Relaxed surfaces of BaLa2PdPt2 (P21/m)

Miller indices refer to the conventional cell with roughly a = 6.0 Å, b = 4.6 Å, c = 12.3 Å, beta = 109.5°. A slab's termination, or an adsorbate's site, needn't be the most stable one. Unless it was free, the lattice is the bulk crystal's, which may come from another functional.

A (001) slab with Ba4La4Pt4 beyond the crystal's formula (10 Ba, 16 La, 6 Pd and 16 Pt atoms), relaxed in r2SCAN+rVV10:
48
Lattice="4.5945 0 0 0 11.8615 0 0 0 40.125" pbc="T T F"
Ba 1.149 7.231 8.097
Ba 3.446 10.487 9.073
Ba 3.446 3.566 9.186
Pd 3.446 7.212 10.213
Pt 1.149 9.235 10.826
Pt 1.149 3.125 11.196
La 1.149 6.086 11.883
La 1.149 0.211 11.998
La 3.446 8.987 12.811
La 3.446 3.063 13.058
Pt 3.446 0.029 13.854
Pt 3.446 5.974 13.898
Pt 1.149 7.856 14.551
Pt 1.149 1.902 14.701
La 1.149 4.839 15.619
La 1.149 10.73 15.56
La 3.446 7.731 16.548
La 3.446 1.787 16.645
Pt 3.446 4.707 17.541
Pt 3.446 10.612 17.486
Pd 1.149 0.507 18.144
Pd 1.149 6.482 18.135
Ba 1.149 3.487 19.518
Ba 1.149 9.427 19.482
Ba 3.446 0.357 20.643
Ba 3.446 6.297 20.607
Pd 3.446 3.302 21.99
Pd 3.446 9.277 21.981
Pt 1.149 5.076 22.584
Pt 1.149 11.033 22.639
La 1.149 7.997 23.48
La 1.149 2.052 23.577
La 3.446 4.945 24.506
La 3.446 10.915 24.565
Pt 3.446 7.882 25.424
Pt 3.446 1.928 25.574
Pt 1.149 3.809 26.227
Pt 1.149 9.754 26.271
La 1.149 6.72 27.067
La 1.149 0.797 27.314
La 3.446 9.572 28.126
La 3.446 3.698 28.242
Pt 3.446 6.659 28.929
Pt 3.446 0.549 29.299
Pd 1.149 2.572 29.912
Ba 1.149 6.218 30.939
Ba 1.149 11.158 31.052
Ba 3.446 2.552 32.028

A (001) slab with Ba2 beyond the crystal's formula (6 Ba, 8 La, 4 Pd and 8 Pt atoms), relaxed in r2SCAN+rVV10:
26
Lattice="4.5945 0 0 0 11.8615 0 0 0 28.5223" pbc="T T F"
Ba 1.149 7.484 8.019
Ba 3.446 3.927 9.045
Ba 3.446 10.639 9.076
Pd 3.446 7.277 10.141
Pd 3.446 1.359 10.673
Pt 1.149 9.193 10.824
Pt 1.149 3.152 11.087
La 1.149 6.081 11.793
La 1.149 0.123 12.054
La 3.446 8.993 12.824
La 3.446 3.062 13.023
Pt 3.446 6.002 13.807
Pt 3.446 11.848 14.008
Pt 1.149 7.871 14.515
Pt 1.149 1.855 14.715
La 1.149 4.795 15.499
La 1.149 10.726 15.699
La 3.446 7.734 16.468
La 3.446 1.776 16.73
Pt 3.446 4.705 17.436
Pt 3.446 10.526 17.699
Pd 1.149 6.498 17.849
Pd 1.149 0.58 18.381
Ba 1.149 9.08 19.446
Ba 1.149 3.931 19.477
Ba 3.446 0.373 20.504

A (001) slab with Ba2La4Pt4 beyond the crystal's formula (4 Ba, 8 La, 2 Pd and 8 Pt atoms), relaxed in r2SCAN+rVV10:
22
Lattice="4.5945 0 0 0 5.9307 0 0 0 37.8855" pbc="T T F"
Ba 3.446 1.151 7.959
Pt 1.149 1.144 10.014
La 1.149 4.127 10.726
La 3.446 1.123 11.889
Pt 3.446 4.036 12.679
Pt 1.149 5.873 13.504
La 1.149 2.882 14.463
La 3.446 5.774 15.477
Pt 3.446 2.748 16.377
Pd 1.149 4.516 17.026
Ba 1.149 1.563 18.38
Ba 3.446 4.368 19.505
Pd 3.446 1.415 20.86
Pt 1.149 3.182 21.508
La 1.149 0.156 22.408
La 3.446 3.049 23.423
Pt 3.446 0.058 24.381
Pt 1.149 1.894 25.206
La 1.149 4.808 25.997
La 3.446 1.804 27.159
Pt 3.446 4.787 27.871
Ba 1.149 4.78 29.926

A (001) slab with Ba2La4Pt4 beyond the crystal's formula (8 Ba, 16 La, 6 Pd and 16 Pt atoms), relaxed in r2SCAN+rVV10:
46
Lattice="5.9307 0 0 0 9.1889 0 0 0 37.8855" pbc="T T F"
Ba 2.332 1.149 7.9
Ba 1.048 5.742 7.972
Pd 5.41 1.149 9.363
Pt 1.204 3.408 9.927
Pt 1.204 8.078 9.925
La 4.132 3.459 10.757
La 4.132 8.027 10.756
La 1.152 5.744 11.833
La 1.105 1.148 11.861
Pt 4.04 1.148 12.728
Pt 4.036 5.743 12.723
Pt 5.89 3.451 13.498
Pt 5.889 8.035 13.5
La 2.882 3.441 14.468
La 2.883 8.045 14.469
La 5.767 1.149 15.479
La 5.792 5.742 15.465
Pt 2.743 1.15 16.391
Pt 2.758 5.742 16.382
Pd 4.523 3.447 17.021
Pd 4.525 8.039 17.023
Ba 1.561 3.447 18.386
Ba 1.563 8.039 18.379
Ba 4.368 1.15 19.507
Ba 4.37 5.742 19.5
Pd 1.405 1.149 20.863
Pd 1.408 5.742 20.864
Pt 3.173 3.447 21.503
Pt 3.188 8.039 21.494
La 0.139 3.447 22.42
La 0.164 8.04 22.407
La 3.047 1.144 23.416
La 3.048 5.747 23.417
Pt 0.041 1.154 24.386
Pt 0.041 5.738 24.388
Pt 1.895 3.446 25.163
Pt 1.891 8.041 25.158
La 4.825 8.041 26.024
La 4.778 3.445 26.052
La 1.798 1.162 27.129
La 1.799 5.73 27.128
Pt 4.727 1.111 27.961
Pt 4.727 5.781 27.959
Pd 0.521 8.04 28.522
Ba 4.883 3.447 29.913
Ba 3.599 8.04 29.985

A (001) slab (2 Ba, 4 La, 2 Pd and 4 Pt atoms), relaxed in r2SCAN+rVV10:
12
Lattice="4.5945 0 0 0 5.9307 0 0 0 26.2829" pbc="T T F"
Ba 3.446 2.303 7.933
Pd 3.446 5.413 9.369
Pt 1.149 1.278 9.85
La 1.149 4.147 10.764
La 3.446 1.133 11.821
Pt 3.446 4.055 12.773
Pt 1.149 5.88 13.509
La 1.149 2.872 14.462
La 3.446 5.788 15.519
Pt 3.446 2.726 16.433
Pd 1.149 4.522 16.914
Ba 1.149 1.701 18.35
